Relaxed point defects in Ca3As2Cd2Se2 (R-3m)

Each is one defect in a periodic cell, named by the atoms that it adds and removes. Nearby atoms may have rearranged, and its site needn't be the most stable one. Unless it was free, the lattice is the bulk crystal's, which may come from another functional.

One Se vacancy (As14Ca21Cd14Se13), relaxed in r2SCAN+rVV10:
62
Lattice="10.7643 -3.7288 0 -19.3757 -3.7288 0 10.7643 -8.7006 -13.9084" pbc="T T T"
Ca -4.306 -12.428 -13.906
Ca 4.305 -12.43 -13.907
Ca 17.222 -12.429 -13.906
Ca 10.765 -8.702 -13.907
Se -2.145 -11.181 -12.256
Se 2.145 -11.182 -12.255
Se 10.762 -11.197 -12.256
Se -6.459 -11.187 -12.239
Se 6.462 -11.188 -12.243
Se 15.065 -11.188 -12.243
Se 19.376 -11.182 -12.244
Ca -8.612 -9.943 -10.575
Ca -4.305 -9.943 -10.576
Ca 0 -9.944 -10.579
Ca 4.303 -9.943 -10.576
Ca 8.612 -9.944 -10.575
Ca 12.915 -9.945 -10.575
Ca 17.223 -9.943 -10.576
As 0 -12.429 -8.863
As -6.459 -8.699 -8.862
As -2.153 -8.7 -8.863
As 2.152 -8.701 -8.859
As 6.457 -8.701 -8.864
As 10.764 -8.701 -8.861
As 15.069 -8.701 -8.865
Cd -2.153 -11.186 -7.894
Cd 2.151 -11.188 -7.89
Cd -4.305 -7.458 -7.892
Cd -0.001 -7.459 -7.888
Cd 4.305 -7.457 -7.892
Cd 8.608 -7.458 -7.891
Cd 12.918 -7.456 -7.891
Cd -10.762 -8.709 -6.003
Cd -6.456 -8.705 -6.003
Cd -2.145 -8.697 -6.002
Cd 2.148 -8.7 -6.001
Cd 6.462 -8.697 -6.005
Cd 0.001 -4.972 -6.008
Cd 4.301 -4.968 -6.005
As -12.916 -7.459 -5.042
As -8.611 -7.463 -5.035
As -4.301 -7.457 -5.038
As 4.303 -7.456 -5.038
As 8.618 -7.464 -5.023
As 0.002 -7.449 -5.019
As 2.146 -3.732 -5.022
Ca -15.069 -6.215 -3.326
Ca -10.765 -6.214 -3.325
Ca -6.457 -6.215 -3.327
Ca -2.155 -6.215 -3.32
Ca 2.155 -6.216 -3.32
Ca 6.459 -6.214 -3.326
Ca 10.763 -6.214 -3.319
Se -17.222 -4.973 -1.663
Se -12.918 -4.971 -1.663
Se -8.61 -4.974 -1.664
Se -4.307 -4.972 -1.663
Se 4.306 -4.973 -1.663
Se 8.611 -4.971 -1.661
Ca -10.763 -3.736 -0.006
Ca -2.161 -3.725 -0.005
Ca 2.158 -3.726 -0.005
